Relaxed surfaces of ZnO (F-43m)

Miller indices refer to the conventional cell with roughly a = 4.6 Å. A slab's termination, or an adsorbate's site, needn't be the most stable one. Unless it was free, the lattice is the bulk crystal's, which may come from another functional.

A (110) slab (10 O and 10 Zn atoms), relaxed in r2SCAN:
20
Lattice="3.2195 0 0 0 4.553 0 0 0 28.4276" pbc="T T F"
O 1.61 1.09 6.97
Zn 0 0.208 7.201
Zn 1.61 2.269 8.529
O 0 3.388 8.583
O 1.61 1.122 10.176
Zn 0 4.537 10.21
Zn 1.61 2.251 11.789
O 0 3.391 11.804
O 1.61 1.116 13.405
Zn 0 4.531 13.414
Zn 1.61 2.254 15.013
O 0 3.393 15.023
O 1.61 1.115 16.623
Zn 0 4.527 16.639
Zn 1.61 2.261 18.218
O 0 3.399 18.251
O 1.61 1.112 19.845
Zn 0 4.545 19.898
Zn 1.61 2.484 21.226
O 0 3.367 21.457
